Relaxed point defects in ZrSn3O8 (P-421m)

Each is one defect in a periodic cell, named by the atoms that it adds and removes. Nearby atoms may have rearranged, and its site needn't be the most stable one. Unless it was free, the lattice is the bulk crystal's, which may come from another functional.

One Sn vacancy (O128Sn47Zr16, charge -3, atomic moments summing to 0.8 μB), loosely relaxed in r2SCAN:
191
Lattice="9.5772 0 0 0 9.5772 0 0 0 25.7341" pbc="T T T"
O 3.393 0.878 0.775
O 8.105 0.914 0.773
Zr 4.789 2.394 0.843
O 1.472 3.875 0.769
O 6.187 3.909 0.776
O 3.322 5.714 0.812
O 8.066 5.782 0.777
Zr 0.001 7.182 0.843
O 1.51 8.586 0.779
O 6.255 8.652 0.809
Zr -0.001 2.395 0.941
Zr 4.788 7.183 0.863
O 1.019 1.402 2.255
O 8.566 3.395 2.257
Zr 2.362 0.033 2.473
Zr 7.287 0.104 2.529
O 5.732 1.505 2.484
O 3.845 3.283 2.483
Zr 2.287 4.68 2.528
Zr 7.215 4.756 2.473
O 0.891 6.241 2.484
O 5.715 6.258 2.457
O 3.864 8.109 2.457
O 8.686 8.124 2.483
O 3.375 0.911 4.109
O 8.069 0.883 4.136
Sn 4.789 2.394 4.104
O 1.509 3.903 4.139
O 6.203 3.878 4.109
O 3.357 5.751 4.089
O 8.095 5.767 4.109
Sn 0 7.183 4.104
Sn 4.788 7.182 4.062
O 1.481 8.6 4.107
O 6.219 8.613 4.09
O 5.714 1.462 5.717
O 3.864 3.327 5.717
Sn 2.401 4.795 5.671
Sn 7.17 4.802 5.688
O 0.933 6.259 5.717
O 5.717 6.254 5.706
O 3.859 8.111 5.705
O 8.644 8.107 5.717
Sn 2.407 9.564 5.687
Sn 7.177 9.571 5.671
O 0.994 1.401 5.774
O 8.578 3.392 5.785
Sn -0.001 2.396 7.189
O 3.37 0.9 7.321
O 8.109 0.924 7.298
Sn 4.788 2.394 7.285
O 1.469 3.864 7.299
O 6.205 3.89 7.324
O 3.327 5.721 7.306
O 8.082 5.766 7.323
Sn 0 7.183 7.285
Sn 4.789 7.183 7.278
O 1.493 8.602 7.321
O 6.251 8.646 7.305
Sn 2.388 0.007 8.876
Sn 7.188 0.005 8.87
O 0.93 1.465 8.881
O 5.731 1.475 8.904
O 3.846 3.315 8.905
O 8.646 3.325 8.883
Sn 2.389 4.784 8.87
Sn 7.188 4.784 8.877
O 0.92 6.241 8.904
O 5.719 6.254 8.903
O 3.858 8.113 8.903
O 8.657 8.125 8.905
Sn 0 2.395 10.442
O 3.329 0.928 10.493
O 8.113 0.93 10.49
Sn 4.789 2.395 10.474
O 1.464 3.86 10.49
O 6.248 3.861 10.494
O 3.323 5.717 10.487
O 8.111 5.723 10.494
Sn 0 7.183 10.474
Sn 4.788 7.184 10.469
O 1.466 8.644 10.494
O 6.255 8.65 10.488
Sn 2.393 0.002 12.068
Sn 7.184 0.001 12.066
O 0.929 1.466 12.069
O 5.719 1.465 12.082
O 3.859 3.324 12.082
O 8.648 3.324 12.069
Sn 2.394 4.788 12.066
Sn 7.184 4.788 12.068
O 0.93 6.254 12.082
O 5.719 6.254 12.08
O 3.859 8.113 12.081
O 8.647 8.113 12.082
O 3.324 0.93 13.67
O 8.113 0.93 13.668
Sn 0 2.395 13.654
Sn 4.789 2.395 13.666
O 1.465 3.86 13.669
O 6.254 3.859 13.67
O 3.324 5.718 13.669
O 8.113 5.718 13.67
Sn 0 7.183 13.666
Sn 4.789 7.183 13.664
O 1.464 8.649 13.67
O 6.254 8.649 13.669
Sn 2.394 0.001 15.262
Sn 7.184 0.001 15.262
O 0.929 1.466 15.254
O 5.719 1.465 15.259
O 3.859 3.324 15.259
O 8.648 3.323 15.254
Sn 2.394 4.789 15.262
Sn 7.184 4.788 15.262
O 0.93 6.254 15.259
O 5.719 6.254 15.258
O 3.859 8.113 15.258
O 8.647 8.113 15.259
O 3.324 0.93 16.847
O 8.113 0.929 16.847
O 1.465 3.86 16.848
O 6.253 3.859 16.847
O 3.325 5.718 16.847
O 8.114 5.718 16.847
O 1.464 8.649 16.847
O 6.253 8.649 16.847
Sn 0 2.395 16.857
Sn 4.789 2.395 16.858
Sn 0 7.183 16.858
Sn 4.789 7.183 16.858
O 0.93 1.465 18.436
O 5.72 1.465 18.436
O 3.858 3.325 18.436
O 8.647 3.324 18.436
O 0.931 6.254 18.436
O 5.72 6.254 18.435
O 3.858 8.113 18.435
O 8.647 8.113 18.436
Sn 2.394 0.001 18.456
Sn 7.182 0 18.458
Sn 2.395 4.79 18.457
Sn 7.184 4.788 18.456
O 3.33 0.933 20.025
O 8.117 0.934 20.027
O 1.461 3.856 20.027
O 6.248 3.857 20.026
O 3.326 5.72 20.031
O 8.116 5.724 20.025
O 1.462 8.643 20.026
O 6.252 8.647 20.031
Sn 0 2.395 20.061
Sn 4.789 2.395 20.054
Sn 0 7.183 20.053
Sn 4.789 7.183 20.055
Sn 2.395 0.001 21.649
O 0.943 1.454 21.616
O 5.732 1.459 21.616
O 3.845 3.33 21.615
O 8.635 3.337 21.616
Sn 7.184 4.789 21.649
O 0.936 6.241 21.615
O 5.731 6.243 21.61
O 3.848 8.124 21.611
O 8.641 8.126 21.615
Sn 7.19 0.007 21.655
Sn 2.388 4.782 21.655
O 3.339 0.914 23.227
O 8.107 0.923 23.236
O 1.472 3.868 23.237
O 6.238 3.876 23.227
O 3.323 5.715 23.225
O 8.098 5.733 23.227
O 1.48 8.634 23.226
O 6.256 8.652 23.227
Zr 0.001 2.395 23.333
Zr 4.789 2.395 23.3
Zr 0 7.184 23.299
Zr 4.789 7.184 23.304
Zr 2.389 0.005 24.935
O 0.944 1.452 24.869
O 5.732 1.487 24.898
O 3.848 3.304 24.899
O 8.633 3.337 24.869
Zr 7.188 4.784 24.935
O 0.914 6.247 24.898
O 5.712 6.261 24.885
O 3.863 8.103 24.885
O 8.666 8.121 24.898
Zr 2.422 4.817 24.954
Zr 7.159 9.552 24.954

One interstitial O atom (O129Sn48Zr16, charge -2), loosely relaxed in r2SCAN:
193
Lattice="9.5772 0 0 0 9.5772 0 0 0 25.7341" pbc="T T T"
O 3.355 0.941 0.82
O 7.921 0.953 0.81
Zr 0.069 2.075 0.831
Zr 4.816 2.423 0.831
O 1.4 3.787 0.82
O 6.277 3.889 0.819
O 3.336 5.537 0.808
O 8.191 5.801 0.805
Zr 4.454 7.264 0.829
Zr 0.219 7.409 0.821
O 2.355 7.966 0.801
O 6.158 8.607 0.818
O 0.776 9.565 0.801
O 8.65 3.296 2.442
Zr 2.299 4.689 2.435
Zr 7.25 4.865 2.391
O 5.685 6.271 2.437
Zr 2.352 9.549 2.374
Zr 7.073 9.491 2.435
O 5.695 1.464 2.498
O 3.845 3.302 2.491
O 0.927 6.272 2.485
O 8.656 8.117 2.48
O 1.047 1.61 2.627
O 3.978 8.227 2.629
O 3.329 0.941 4.09
O 8.102 0.933 4.074
Sn 4.783 2.4 4.085
Sn 9.52 2.429 4.094
O 6.245 3.868 4.079
O 3.324 5.709 4.074
O 8.122 5.737 4.12
Sn 4.814 7.132 4.092
Sn 9.573 7.188 4.085
O 1.443 8.644 4.076
O 1.402 3.901 4.161
O 6.283 8.596 4.159
Sn 2.397 0.011 5.648
Sn 7.205 0.023 5.68
O 0.913 1.466 5.7
O 5.73 1.475 5.701
O 3.856 3.34 5.703
O 8.613 3.324 5.722
Sn 2.408 4.819 5.681
Sn 7.163 4.778 5.674
O 5.713 6.231 5.723
O 0.943 6.275 5.704
O 3.848 8.101 5.699
O 8.657 8.131 5.704
O 3.326 0.937 7.283
O 8.119 0.942 7.305
Sn 0.014 2.401 7.28
Sn 4.786 2.398 7.277
O 1.466 3.876 7.294
O 6.246 3.862 7.305
O 3.329 5.732 7.306
O 8.113 5.724 7.286
Sn 0.002 7.194 7.277
Sn 4.787 7.206 7.28
O 1.467 8.661 7.285
O 6.258 8.661 7.293
Sn 2.396 0.01 8.864
Sn 7.182 0.008 8.876
O 0.938 1.478 8.893
O 5.717 1.47 8.889
O 3.855 3.329 8.889
O 8.653 3.336 8.888
Sn 2.395 4.797 8.876
Sn 7.187 4.801 8.87
O 0.932 6.264 8.888
O 5.723 6.269 8.887
O 3.862 8.129 8.893
O 8.648 8.121 8.888
O 3.325 0.939 10.477
O 8.114 0.94 10.48
Sn 0 2.406 10.473
Sn 4.79 2.404 10.47
O 1.464 3.871 10.483
O 6.255 3.87 10.477
O 3.327 5.728 10.48
O 8.115 5.729 10.48
Sn 0.003 7.194 10.47
Sn 4.791 7.192 10.471
O 1.466 8.659 10.476
O 6.255 8.657 10.483
Sn 2.396 0.011 12.065
Sn 7.185 0.011 12.068
O 0.931 1.475 12.072
O 5.721 1.476 12.071
O 3.861 3.335 12.071
O 8.649 3.335 12.073
Sn 2.397 4.8 12.068
Sn 7.184 4.799 12.067
O 0.933 6.265 12.072
O 5.72 6.264 12.072
O 3.861 8.123 12.071
O 8.651 8.125 12.071
O 3.325 0.941 13.664
O 8.114 0.941 13.664
Sn 0.003 2.405 13.666
Sn 4.79 2.405 13.665
O 1.467 3.87 13.664
O 6.255 3.87 13.664
O 3.326 5.73 13.664
O 8.114 5.73 13.663
Sn 0.003 7.194 13.665
Sn 4.79 7.195 13.665
O 1.467 8.66 13.664
O 6.255 8.659 13.664
Sn 2.396 0.011 15.266
Sn 7.185 0.012 15.262
O 0.931 1.476 15.257
O 5.72 1.476 15.255
O 3.861 3.336 15.255
O 8.649 3.336 15.254
Sn 2.396 4.8 15.262
Sn 7.184 4.799 15.262
O 0.933 6.265 15.254
O 5.72 6.264 15.254
O 3.861 8.123 15.256
O 8.65 8.125 15.254
O 3.325 0.941 16.85
O 8.114 0.941 16.847
O 1.465 3.871 16.845
O 6.255 3.871 16.849
O 3.327 5.728 16.847
O 8.115 5.73 16.846
O 6.256 8.658 16.845
Sn -0.001 2.407 16.86
Sn 4.79 2.405 16.859
Sn 0.003 7.195 16.857
Sn 4.792 7.192 16.86
O 1.466 8.66 16.851
O 0.939 1.477 18.435
O 5.717 1.471 18.437
O 3.854 3.33 18.439
O 8.652 3.335 18.441
O 0.933 6.265 18.436
O 5.721 6.27 18.442
O 3.86 8.13 18.435
O 8.649 8.125 18.437
Sn 2.396 0.011 18.466
Sn 7.183 0.01 18.455
Sn 2.395 4.797 18.454
Sn 7.187 4.802 18.459
O 3.329 0.939 20.048
O 8.121 0.942 20.026
O 1.463 3.872 20.033
O 6.243 3.858 20.022
O 3.326 5.737 20.025
O 8.12 5.73 20.037
O 1.467 8.659 20.043
O 6.252 8.661 20.033
Sn 0.016 2.397 20.057
Sn 4.786 2.398 20.055
Sn 0.005 7.196 20.052
Sn 4.78 7.212 20.058
Sn 7.2 0.015 21.646
O 0.919 1.454 21.637
O 5.738 1.468 21.628
O 3.849 3.349 21.622
O 8.613 3.339 21.594
Sn 2.401 4.816 21.646
Sn 7.166 4.781 21.644
O 5.727 6.231 21.589
O 0.949 6.275 21.624
O 3.837 8.106 21.642
O 8.655 8.138 21.621
Sn 2.397 0.009 21.685
O 1.398 3.924 23.185
O 8.101 5.721 23.235
O 6.308 8.589 23.19
O 3.321 0.936 23.255
O 8.078 0.917 23.28
Zr 4.772 2.396 23.296
Zr 9.49 2.433 23.307
O 6.258 3.889 23.265
O 3.311 5.682 23.28
Zr 4.826 7.094 23.311
Zr 9.567 7.187 23.297
O 1.454 8.657 23.284
O 4.021 8.267 24.743
O 1.089 1.656 24.75
O 5.693 1.465 24.902
O 3.841 3.298 24.913
Zr 2.286 4.67 24.923
O 0.927 6.264 24.91
O 8.65 8.121 24.918
Zr 7.057 9.483 24.921
O 8.631 3.283 24.968
Zr 7.237 4.85 24.97
O 5.673 6.251 24.978
Zr 2.348 9.545 24.981

One interstitial O atom (O129Sn48Zr16, charge -1, atomic moments summing to 0.9 μB), loosely relaxed in r2SCAN:
193
Lattice="9.5772 0 0 0 9.5772 0 0 0 25.7341" pbc="T T T"
O 3.312 0.936 0.823
O 8.04 0.927 0.803
Zr 0.079 2.198 0.828
Zr 4.793 2.41 0.829
O 1.442 3.825 0.824
O 6.262 3.878 0.816
O 3.312 5.655 0.804
O 8.16 5.777 0.811
Zr 0.096 7.288 0.821
Zr 4.579 7.273 0.829
O 2.22 8.002 0.802
O 6.21 8.632 0.825
O 0.807 9.405 0.797
O 8.661 3.311 2.438
Zr 7.217 4.833 2.417
O 5.693 6.276 2.438
Zr 2.357 9.549 2.424
O 5.701 1.467 2.484
O 3.853 3.319 2.486
Zr 2.339 4.742 2.453
O 0.904 6.256 2.495
O 8.64 8.097 2.496
Zr 7.126 9.532 2.452
O 1.012 1.581 2.593
O 3.97 8.21 2.595
O 3.322 0.94 4.082
O 8.111 0.947 4.081
Sn 4.783 2.398 4.085
Sn 9.539 2.435 4.099
O 1.426 3.896 4.137
O 6.247 3.861 4.081
O 3.33 5.729 4.081
O 8.112 5.729 4.114
Sn 4.82 7.154 4.1
Sn 9.564 7.179 4.102
O 1.444 8.636 4.083
O 6.282 8.617 4.138
Sn 2.395 0.01 5.667
Sn 7.2 0.023 5.689
O 0.92 1.469 5.693
O 5.723 1.471 5.691
O 3.857 3.339 5.692
O 8.625 3.332 5.713
Sn 2.407 4.815 5.688
Sn 7.167 4.781 5.686
O 5.716 6.238 5.713
O 0.938 6.266 5.702
O 3.855 8.114 5.693
O 8.653 8.132 5.703
O 3.323 0.939 7.282
O 8.117 0.945 7.299
Sn 0.013 2.402 7.284
Sn 4.785 2.4 7.279
O 1.469 3.871 7.289
O 6.247 3.861 7.298
O 3.329 5.733 7.298
O 8.111 5.726 7.286
Sn 0 7.192 7.285
Sn 4.788 7.205 7.284
O 1.467 8.658 7.285
O 6.258 8.66 7.29
Sn 2.395 0.009 8.872
Sn 7.182 0.009 8.88
O 0.935 1.475 8.888
O 5.715 1.47 8.883
O 3.856 3.331 8.883
O 8.653 3.336 8.883
Sn 2.394 4.797 8.88
Sn 7.185 4.8 8.875
O 0.931 6.262 8.885
O 5.721 6.266 8.883
O 3.861 8.128 8.888
O 8.648 8.123 8.885
O 3.324 0.94 10.476
O 8.113 0.941 10.477
Sn -0.001 2.405 10.473
Sn 4.789 2.403 10.471
O 1.464 3.869 10.479
O 6.254 3.868 10.475
O 3.325 5.728 10.477
O 8.114 5.729 10.477
Sn 0.001 7.193 10.473
Sn 4.79 7.191 10.473
O 1.465 8.657 10.475
O 6.254 8.656 10.479
Sn 2.395 0.009 12.067
Sn 7.183 0.01 12.068
O 0.93 1.474 12.07
O 5.719 1.474 12.07
O 3.86 3.334 12.07
O 8.648 3.334 12.071
Sn 2.395 4.798 12.068
Sn 7.183 4.798 12.067
O 0.932 6.263 12.071
O 5.719 6.262 12.071
O 3.859 8.122 12.07
O 8.649 8.124 12.071
O 3.324 0.939 13.665
O 8.113 0.94 13.664
Sn 0.001 2.403 13.665
Sn 4.789 2.403 13.664
O 1.466 3.868 13.664
O 6.253 3.868 13.664
O 3.325 5.728 13.664
O 8.113 5.728 13.663
Sn 0.001 7.193 13.664
Sn 4.789 7.193 13.665
O 1.466 8.658 13.665
O 6.254 8.658 13.664
Sn 2.395 0.009 15.264
Sn 7.183 0.01 15.26
O 0.93 1.474 15.258
O 5.719 1.474 15.257
O 3.86 3.334 15.257
O 8.648 3.334 15.256
Sn 2.395 4.798 15.26
Sn 7.183 4.798 15.26
O 0.932 6.263 15.256
O 5.719 6.262 15.256
O 3.86 8.122 15.258
O 8.649 8.124 15.256
O 1.465 3.869 16.849
O 8.114 5.729 16.849
O 6.254 8.656 16.849
O 3.325 0.94 16.853
O 8.112 0.941 16.851
Sn 4.789 2.403 16.856
Sn 9.576 2.405 16.856
O 6.254 3.869 16.852
O 3.326 5.727 16.851
Sn 0.002 7.193 16.854
Sn 4.791 7.19 16.856
O 1.465 8.657 16.854
O 0.937 1.473 18.441
O 5.716 1.469 18.444
O 3.855 3.33 18.444
O 8.653 3.334 18.445
O 0.933 6.262 18.441
O 5.72 6.267 18.445
O 3.86 8.129 18.441
O 8.648 8.124 18.441
Sn 2.396 0.01 18.459
Sn 7.182 0.009 18.45
Sn 2.395 4.796 18.451
Sn 7.186 4.8 18.453
O 8.122 0.943 20.032
Sn 0.016 2.397 20.049
Sn 4.785 2.399 20.049
O 1.469 3.865 20.039
O 6.243 3.858 20.028
O 3.329 5.736 20.032
O 8.116 5.731 20.039
Sn 0.002 7.193 20.043
Sn 4.783 7.208 20.049
O 1.464 8.656 20.047
O 6.252 8.66 20.039
O 3.326 0.941 20.052
Sn 7.199 0.017 21.638
O 0.921 1.458 21.648
O 5.734 1.468 21.635
O 3.855 3.348 21.636
O 8.621 3.341 21.602
Sn 2.403 4.812 21.638
Sn 7.168 4.782 21.634
O 5.726 6.235 21.603
O 0.944 6.264 21.625
O 3.843 8.114 21.648
O 8.651 8.136 21.625
Sn 2.392 0.008 21.669
O 1.424 3.914 23.203
O 8.094 5.709 23.236
O 6.3 8.616 23.202
O 3.315 0.931 23.261
O 8.087 0.929 23.276
Zr 4.779 2.393 23.289
Zr 9.505 2.441 23.292
O 6.264 3.876 23.267
O 3.312 5.705 23.275
Zr 4.825 7.123 23.292
Zr 9.559 7.175 23.277
O 1.457 8.648 23.279
O 1.057 1.626 24.787
O 4.013 8.254 24.787
O 5.699 1.464 24.919
O 3.852 3.318 24.916
Zr 2.319 4.715 24.908
Zr 7.208 4.826 24.95
O 0.899 6.241 24.904
O 8.623 8.09 24.903
Zr 7.098 9.51 24.909
Zr 2.358 9.552 24.934
O 8.65 3.307 24.976
O 5.689 6.266 24.975

One interstitial Zr atom (O128Sn48Zr17, charge +4), relaxed in r2SCAN:
193
Lattice="9.5772 0 0 0 9.5772 0 0 0 25.7341" pbc="T T T"
O 3.414 0.95 0.596
O 6.158 8.627 0.596
Zr 4.871 2.464 0.725
Zr 9.45 2.647 0.713
O 1.36 3.988 0.721
O 8.214 5.587 0.722
Zr 0.124 6.93 0.712
Zr 4.702 7.111 0.725
O 6.271 3.906 0.906
O 3.303 5.67 0.906
O 8.196 0.781 1.108
O 1.378 8.795 1.108
Zr 2.947 0.33 2.421
Zr 6.627 9.246 2.421
Zr 9.574 0 2.501
O 5.46 1.297 2.482
O 1.111 1.683 2.456
O 3.758 3.134 2.466
O 8.667 3.355 2.514
Zr 2.357 4.656 2.465
Zr 7.217 4.92 2.465
O 0.906 6.221 2.514
O 5.818 6.444 2.466
O 8.463 7.894 2.456
O 4.114 8.28 2.482
O 8.197 0.783 3.899
O 1.376 8.795 3.897
O 6.231 3.914 4.013
O 3.341 5.664 4.012
O 3.377 0.992 4.239
Sn 4.834 2.467 4.153
Sn 9.531 2.571 4.178
O 1.429 3.937 4.17
O 8.144 5.641 4.17
Sn 0.043 7.006 4.177
Sn 4.74 7.11 4.153
O 6.197 8.584 4.24
O 0.871 1.475 5.636
O 8.703 8.102 5.636
Sn 2.339 0.005 5.724
O 5.824 1.512 5.656
O 8.533 3.283 5.739
O 3.902 3.359 5.705
O 5.671 6.218 5.705
O 1.041 6.293 5.738
O 3.75 8.065 5.656
Sn 7.235 9.572 5.725
Sn 2.455 4.799 5.759
Sn 7.119 4.778 5.76
O 3.323 0.924 7.257
O 8.152 0.897 7.282
Sn 0.002 2.393 7.341
Sn 4.797 2.369 7.325
O 1.459 3.855 7.27
O 6.228 3.857 7.317
O 3.347 5.72 7.316
O 8.115 5.721 7.27
Sn 4.777 7.207 7.325
Sn 9.573 7.184 7.34
O 1.422 8.679 7.282
O 6.252 8.652 7.258
Sn 2.398 0.012 8.911
O 5.723 1.447 8.877
O 0.944 1.473 8.884
O 3.843 3.302 8.874
O 8.639 3.327 8.882
Sn 2.391 4.775 8.918
Sn 7.183 4.801 8.918
O 0.936 6.249 8.882
O 5.731 6.275 8.874
O 3.851 8.129 8.877
O 8.631 8.103 8.884
Sn 7.177 9.564 8.911
O 3.33 0.932 10.476
O 8.116 0.928 10.466
Sn 4.788 2.396 10.497
Sn 9.571 2.395 10.504
O 1.455 3.856 10.48
O 6.245 3.861 10.472
O 3.33 5.715 10.471
O 8.12 5.72 10.48
Sn 0.004 7.182 10.504
Sn 4.787 7.181 10.497
O 1.459 8.649 10.466
O 6.245 8.644 10.476
Sn 7.183 0.001 12.079
O 0.93 1.46 12.069
O 5.724 1.465 12.066
O 3.855 3.327 12.068
O 8.637 3.324 12.071
Sn 2.397 4.789 12.083
Sn 7.179 4.788 12.083
O 5.72 6.25 12.068
O 0.938 6.253 12.071
O 3.851 8.111 12.066
O 8.645 8.116 12.069
Sn 2.393 9.576 12.079
O 3.328 0.93 13.66
O 8.115 0.932 13.662
Sn -0.001 2.394 13.665
Sn 4.788 2.393 13.664
O 1.46 3.857 13.663
O 6.247 3.857 13.665
O 3.328 5.72 13.665
O 8.116 5.72 13.662
Sn -0.001 7.183 13.665
Sn 4.788 7.183 13.664
O 1.461 8.645 13.662
O 6.248 8.647 13.661
Sn 2.395 0 15.247
Sn 7.181 0 15.247
Sn 2.393 4.788 15.248
Sn 7.182 4.79 15.248
O 0.935 1.462 15.255
O 5.72 1.461 15.256
O 3.852 3.324 15.256
O 8.643 3.327 15.257
O 0.932 6.25 15.257
O 5.724 6.254 15.256
O 3.855 8.117 15.256
O 8.641 8.115 15.255
Sn 0.001 2.393 16.826
Sn 4.787 2.393 16.828
Sn 4.789 7.184 16.828
Sn 9.574 7.185 16.826
O 3.326 0.931 16.854
O 8.117 0.931 16.85
O 1.461 3.856 16.853
O 6.245 3.858 16.85
O 3.33 5.72 16.85
O 8.114 5.721 16.853
O 1.458 8.647 16.851
O 6.249 8.646 16.855
Sn 7.186 0.002 18.417
O 0.931 1.463 18.445
O 5.727 1.466 18.444
O 3.853 3.329 18.445
O 8.633 3.328 18.437
Sn 2.399 4.79 18.415
Sn 7.176 4.788 18.415
O 0.942 6.25 18.437
O 5.722 6.249 18.445
O 3.849 8.112 18.445
O 8.644 8.114 18.445
Sn 2.389 9.576 18.417
O 3.339 0.931 20.041
O 8.115 0.941 20.05
Sn 4.788 2.395 19.993
Sn 9.564 2.406 19.986
O 1.445 3.866 20.042
O 8.13 5.712 20.042
Sn 0.012 7.172 19.986
Sn 4.788 7.183 19.994
O 1.461 8.637 20.05
O 6.237 8.646 20.042
O 6.241 3.855 20.052
O 3.334 5.723 20.052
Sn 2.395 0.015 21.59
O 5.714 1.42 21.649
O 0.965 1.488 21.606
Sn 2.392 4.777 21.591
Sn 7.183 4.801 21.591
O 8.61 8.09 21.606
O 3.862 8.157 21.649
Sn 7.18 9.562 21.59
O 3.827 3.285 21.651
O 8.645 3.339 21.667
O 0.93 6.238 21.667
O 5.748 6.292 21.651
O 8.179 0.855 23.201
Zr 4.787 2.339 23.199
Zr 0.044 2.366 23.182
O 6.208 3.879 23.189
O 3.367 5.698 23.189
Zr 4.788 7.238 23.199
Zr 9.531 7.21 23.182
O 1.397 8.721 23.201
O 3.262 0.915 23.336
O 1.495 3.855 23.303
O 8.079 5.722 23.303
O 6.312 8.662 23.336
O 8.491 3.231 24.825
Zr 2.504 4.823 24.806
Zr 7.07 4.753 24.806
O 1.084 6.346 24.825
Zr 7.323 0.039 24.868
O 5.887 1.562 24.929
O 3.944 3.37 24.913
O 5.631 6.207 24.913
O 3.687 8.015 24.93
Zr 2.251 9.537 24.868
O 0.803 1.455 25.022
O 8.77 8.121 25.021

One interstitial Sn atom (O128Sn49Zr16, charge +4), loosely relaxed in r2SCAN:
193
Lattice="9.5772 0 0 0 9.5772 0 0 0 25.7341" pbc="T T T"
O 3.399 0.944 0.612
O 6.173 8.632 0.611
Zr 4.848 2.465 0.728
Zr 9.46 2.641 0.71
O 1.385 3.958 0.731
O 8.188 5.619 0.731
Zr 0.115 6.936 0.709
Zr 4.726 7.11 0.728
O 6.272 3.896 0.898
O 3.302 5.68 0.898
O 8.202 0.782 1.114
O 1.37 8.794 1.113
Zr 2.932 0.293 2.427
Zr 6.641 9.282 2.426
Sn 9.575 -0.001 2.499
O 5.458 1.308 2.482
O 1.083 1.654 2.48
O 3.758 3.152 2.468
O 8.675 3.36 2.504
Zr 2.362 4.679 2.467
Zr 7.212 4.898 2.467
O 0.898 6.216 2.503
O 5.816 6.426 2.468
O 8.489 7.922 2.481
O 4.117 8.268 2.482
O 8.209 0.807 3.873
O 1.365 8.771 3.872
O 6.232 3.904 4.02
O 3.341 5.674 4.019
O 3.367 0.984 4.231
Sn 4.822 2.464 4.151
Sn 9.533 2.559 4.173
O 1.434 3.928 4.162
O 8.14 5.649 4.162
Sn 0.04 7.019 4.171
Sn 4.752 7.113 4.151
O 6.208 8.593 4.231
O 0.866 1.466 5.639
O 5.826 1.51 5.65
O 3.748 8.068 5.65
O 8.708 8.111 5.639
Sn 2.336 0.009 5.725
O 8.54 3.285 5.732
O 3.898 3.356 5.706
O 5.676 6.221 5.706
O 1.033 6.292 5.731
Sn 7.238 9.568 5.725
Sn 2.45 4.799 5.758
Sn 7.124 4.778 5.758
O 3.324 0.925 7.257
O 8.147 0.9 7.281
Sn 0 2.392 7.339
Sn 4.801 2.368 7.324
O 1.459 3.854 7.27
O 6.231 3.856 7.314
O 3.343 5.721 7.313
O 8.115 5.723 7.269
Sn 4.773 7.208 7.324
Sn 9.574 7.185 7.339
O 1.427 8.677 7.282
O 6.251 8.652 7.258
Sn 2.398 0.013 8.913
O 5.722 1.446 8.877
O 0.942 1.472 8.883
O 3.846 3.302 8.872
O 8.64 3.328 8.881
Sn 2.392 4.774 8.918
Sn 7.183 4.802 8.918
O 0.935 6.249 8.881
O 5.728 6.275 8.872
O 3.853 8.131 8.877
O 8.633 8.104 8.883
Sn 7.177 9.564 8.913
O 3.329 0.934 10.476
O 8.115 0.928 10.466
Sn 4.788 2.397 10.499
Sn 9.571 2.395 10.504
O 1.456 3.855 10.479
O 6.246 3.862 10.471
O 3.329 5.715 10.47
O 8.119 5.721 10.479
Sn 0.004 7.182 10.504
Sn 4.786 7.18 10.499
O 1.46 8.649 10.466
O 6.246 8.643 10.476
Sn 7.183 0.001 12.08
O 0.93 1.459 12.068
O 5.724 1.465 12.066
O 3.856 3.328 12.068
O 8.637 3.325 12.071
Sn 2.396 4.789 12.084
Sn 7.179 4.788 12.084
O 5.719 6.249 12.068
O 0.938 6.252 12.071
O 3.851 8.112 12.066
O 8.646 8.118 12.068
Sn 2.392 9.576 12.08
O 3.327 0.931 13.66
O 8.115 0.933 13.662
Sn -0.001 2.394 13.665
Sn 4.788 2.394 13.664
O 1.46 3.856 13.662
O 6.248 3.856 13.665
O 3.328 5.721 13.665
O 8.116 5.721 13.662
Sn -0.001 7.183 13.665
Sn 4.788 7.183 13.664
O 1.461 8.644 13.662
O 6.248 8.646 13.66
Sn 2.395 0 15.246
Sn 7.181 0 15.246
Sn 2.393 4.788 15.248
Sn 7.183 4.79 15.247
O 0.934 1.462 15.254
O 5.72 1.46 15.256
O 3.852 3.324 15.256
O 8.644 3.328 15.256
O 0.932 6.25 15.256
O 5.723 6.253 15.256
O 3.856 8.117 15.256
O 8.641 8.115 15.254
O 8.117 0.931 16.85
Sn 0.002 2.393 16.825
Sn 4.787 2.393 16.828
Sn 4.788 7.185 16.828
Sn 9.574 7.184 16.825
O 1.459 8.646 16.85
O 3.326 0.931 16.854
O 1.462 3.856 16.853
O 6.246 3.858 16.851
O 3.33 5.719 16.85
O 8.113 5.721 16.853
O 6.25 8.646 16.854
Sn 7.187 0.002 18.418
O 0.93 1.463 18.445
O 5.727 1.467 18.445
O 3.855 3.329 18.446
O 8.634 3.328 18.437
Sn 2.399 4.789 18.416
Sn 7.177 4.788 18.416
O 0.942 6.249 18.437
O 5.721 6.248 18.445
O 3.849 8.111 18.445
O 8.645 8.114 18.444
Sn 2.389 9.575 18.417
O 3.337 0.933 20.041
O 8.115 0.94 20.05
Sn 4.788 2.395 19.996
Sn 9.563 2.406 19.987
O 1.447 3.864 20.043
O 8.128 5.713 20.043
Sn 0.012 7.172 19.987
Sn 4.788 7.182 19.995
O 1.46 8.637 20.05
O 6.239 8.644 20.041
O 6.24 3.856 20.053
O 3.335 5.721 20.053
Sn 2.395 0.016 21.59
O 5.713 1.417 21.647
O 0.965 1.487 21.608
Sn 2.394 4.775 21.594
Sn 7.181 4.802 21.594
O 8.611 8.09 21.608
O 3.863 8.16 21.647
Sn 7.18 9.561 21.59
O 3.829 3.284 21.656
O 8.645 3.341 21.664
O 0.931 6.236 21.663
O 5.746 6.293 21.656
O 8.172 0.864 23.202
Zr 4.795 2.337 23.202
Zr 0.041 2.372 23.178
O 6.213 3.874 23.193
O 3.362 5.702 23.193
Zr 4.78 7.24 23.202
Zr 9.534 7.205 23.178
O 1.403 8.712 23.201
O 3.264 0.916 23.337
O 1.492 3.856 23.303
O 8.083 5.721 23.303
O 6.311 8.66 23.337
O 8.503 3.24 24.834
Zr 2.502 4.823 24.805
Zr 7.073 4.754 24.805
O 1.071 6.336 24.833
Zr 7.318 0.039 24.861
O 5.881 1.557 24.942
O 3.938 3.368 24.908
O 5.636 6.208 24.908
O 3.693 8.019 24.942
Zr 2.256 9.538 24.861
O 0.799 1.444 25.017
O 8.775 8.133 25.017
